Relaxed structures from a DFT study of N(CH3)2 adsorbed on Al/Ni-terminated NiAl(110)

They can include metastable forms and reference structures, such as a clean host or a free molecule. Learned potentials proposed many of the starting structures, and made any amorphous part.

A slab (Al32C2H6NNi32), relaxed in rev-vdW-DF2 with the first 32 atoms held:
73
Lattice="9.9787 0 0 -3.3262 9.408 0 0 0 22.5" pbc="T T F"
Ni 0 0 6
Al 2.495 0 6
Ni 4.989 0 6
Al 7.484 0 6
Al -0.832 2.352 6
Ni 1.663 2.352 6
Al 4.158 2.352 6
Ni 6.652 2.352 6
Ni -1.663 4.704 6
Al 0.832 4.704 6
Ni 3.326 4.704 6
Al 5.821 4.704 6
Al -2.495 7.056 6
Ni 0 7.056 6
Al 2.495 7.056 6
Ni 4.989 7.056 6
Al 0.832 1.176 8.037
Ni 3.326 1.176 8.037
Al 5.821 1.176 8.037
Ni 8.316 1.176 8.037
Ni 0 3.528 8.037
Al 2.495 3.528 8.037
Ni 4.989 3.528 8.037
Al 7.484 3.528 8.037
Al -0.832 5.88 8.037
Ni 1.663 5.88 8.037
Al 4.158 5.88 8.037
Ni 6.653 5.88 8.037
Ni -1.663 8.232 8.037
Al 0.832 8.232 8.037
Ni 3.326 8.232 8.037
Al 5.821 8.232 8.037
Ni 4.99 0.013 10.021
Ni 6.664 2.351 10.03
Ni 0.01 7.049 10.019
Ni 4.998 7.045 10.023
Al 7.487 7.033 10.044
Al 2.514 7.082 10.015
Al -0.834 9.398 10.034
Al 4.155 9.406 10.045
Ni 6.634 9.375 9.998
Al -0.811 2.355 10.098
Ni 1.696 2.379 10.094
Al 4.174 2.364 10.052
Ni -1.643 4.671 10.058
Al 0.833 4.684 10.108
Ni 3.308 4.703 10.078
Al 5.827 4.699 10.053
Ni 3.325 1.178 11.933
Ni 1.714 6.022 11.916
Al 0.804 1.097 12.027
Ni 8.289 1.121 11.98
Ni 5.011 3.534 11.991
Ni 6.655 5.859 11.983
Ni -1.671 8.204 11.961
Ni 3.329 8.244 11.975
Ni 0.007 3.529 12.146
Al -0.843 5.894 12.098
Al 0.819 8.275 12.145
Al 5.811 1.179 12.17
Al 7.498 3.502 12.173
Al 4.178 5.89 12.158
Al 5.819 8.206 12.17
Al 2.548 3.513 12.316
N 1.308 3.55 13.821
H 1.416 5.675 14.039
H 1.403 1.452 14.262
C 1.235 4.768 14.648
C 1.194 2.418 14.756
H 0.242 4.868 15.123
H 0.185 2.37 15.2
H 2.003 4.741 15.444
H 1.938 2.516 15.569

A slab (Al32C2H6NNi32), relaxed in rev-vdW-DF2 with the first 32 atoms held:
73
Lattice="9.9787 0 0 -3.3262 9.408 0 0 0 22.5" pbc="T T F"
Ni 0 0 6
Al 2.495 0 6
Ni 4.989 0 6
Al 7.484 0 6
Al -0.832 2.352 6
Ni 1.663 2.352 6
Al 4.158 2.352 6
Ni 6.652 2.352 6
Ni -1.663 4.704 6
Al 0.832 4.704 6
Ni 3.326 4.704 6
Al 5.821 4.704 6
Al -2.495 7.056 6
Ni 0 7.056 6
Al 2.495 7.056 6
Ni 4.989 7.056 6
Al 0.832 1.176 8.037
Ni 3.326 1.176 8.037
Al 5.821 1.176 8.037
Ni 8.316 1.176 8.037
Ni 0 3.528 8.037
Al 2.495 3.528 8.037
Ni 4.989 3.528 8.037
Al 7.484 3.528 8.037
Al -0.832 5.88 8.037
Ni 1.663 5.88 8.037
Al 4.158 5.88 8.037
Ni 6.653 5.88 8.037
Ni -1.663 8.232 8.037
Al 0.832 8.232 8.037
Ni 3.326 8.232 8.037
Al 5.821 8.232 8.037
Al 2.494 0 10.037
Ni 4.989 0 10.011
Al 7.485 0 10.037
Ni 1.652 2.336 10.045
Al -0.832 2.351 10.037
Ni 6.622 2.374 10.01
Ni -1.663 4.704 10.011
Ni 3.326 4.704 10.045
Ni 0.031 7.034 10.01
Al -2.495 7.057 10.037
Ni 5.001 7.072 10.045
Al 4.142 2.353 10.059
Al 0.838 4.69 10.059
Al 5.814 4.718 10.059
Al 2.51 7.054 10.059
Ni 0 0 10.159
Ni 8.213 1.248 11.896
Ni -1.561 8.159 11.896
Ni 3.288 1.151 11.974
Ni -0.01 3.483 11.974
Ni 4.968 3.543 11.979
Ni 1.685 5.865 11.979
Ni 6.663 5.925 11.974
Ni 3.365 8.257 11.974
Al 5.772 1.185 12.133
Al 7.46 3.572 12.133
Al -0.807 5.836 12.133
Al 0.881 8.223 12.133
Al 2.477 3.503 12.174
Al 4.176 5.905 12.174
Al 0.791 1.118 12.379
Al 5.862 8.29 12.379
N 0 0 13.919
H 8.253 1.224 14.192
H -1.599 8.185 14.191
C 9.005 0.689 14.796
C -2.352 8.719 14.795
H 1.502 0.037 15.437
H -0.463 1.427 15.439
H 7.117 7.98 15.438
H 5.15 9.37 15.437

A slab (Al32C2H6NNi32), relaxed in rev-vdW-DF2 with the first 32 atoms held:
73
Lattice="9.9787 0 0 -3.3262 9.408 0 0 0 22.5" pbc="T T F"
Ni 0 0 6
Al 2.495 0 6
Ni 4.989 0 6
Al 7.484 0 6
Al -0.832 2.352 6
Ni 1.663 2.352 6
Al 4.158 2.352 6
Ni 6.652 2.352 6
Ni -1.663 4.704 6
Al 0.832 4.704 6
Ni 3.326 4.704 6
Al 5.821 4.704 6
Al -2.495 7.056 6
Ni 0 7.056 6
Al 2.495 7.056 6
Ni 4.989 7.056 6
Al 0.832 1.176 8.037
Ni 3.326 1.176 8.037
Al 5.821 1.176 8.037
Ni 8.316 1.176 8.037
Ni 0 3.528 8.037
Al 2.495 3.528 8.037
Ni 4.989 3.528 8.037
Al 7.484 3.528 8.037
Al -0.832 5.88 8.037
Ni 1.663 5.88 8.037
Al 4.158 5.88 8.037
Ni 6.653 5.88 8.037
Ni -1.663 8.232 8.037
Al 0.832 8.232 8.037
Ni 3.326 8.232 8.037
Al 5.821 8.232 8.037
Al 7.479 0.004 10.048
Ni 1.661 2.351 10.019
Al 4.165 2.359 10.038
Ni 6.656 2.358 10.02
Al 0.824 4.697 10.038
Ni 3.328 4.705 10.019
Ni 8.312 4.698 10.02
Al -2.489 7.052 10.048
Ni 5.002 7.057 10.02
Ni 6.64 9.407 10.02
Al -0.831 2.348 10.053
Al 5.82 4.708 10.053
Ni 0.018 7.073 10.087
Al 2.5 7.063 10.069
Al -0.837 9.401 10.069
Ni 1.645 9.391 10.087
Ni 3.334 1.216 11.94
Ni 1.655 5.839 11.94
Ni 8.318 1.176 11.977
Ni 0 3.518 11.974
Ni 4.99 3.538 11.974
Ni 6.651 5.88 11.977
Ni -1.688 8.207 11.97
Ni 3.351 8.258 11.97
Al 0.836 1.167 12.144
Al 5.83 1.198 12.141
Al 2.495 3.528 12.148
Al -0.84 5.858 12.142
Al 4.154 5.889 12.144
Al 7.484 3.528 12.159
Al 5.821 8.232 12.165
Al 0.832 8.232 12.442
N 0.839 8.234 14.295
H 3.409 0.787 14.476
H 1.596 6.274 14.476
C 1.281 7.12 15.11
C 0.401 9.35 15.11
H 2.14 7.404 15.75
H 4.54 0.299 15.775
H 0.472 6.765 15.78
H -0.455 9.067 15.754
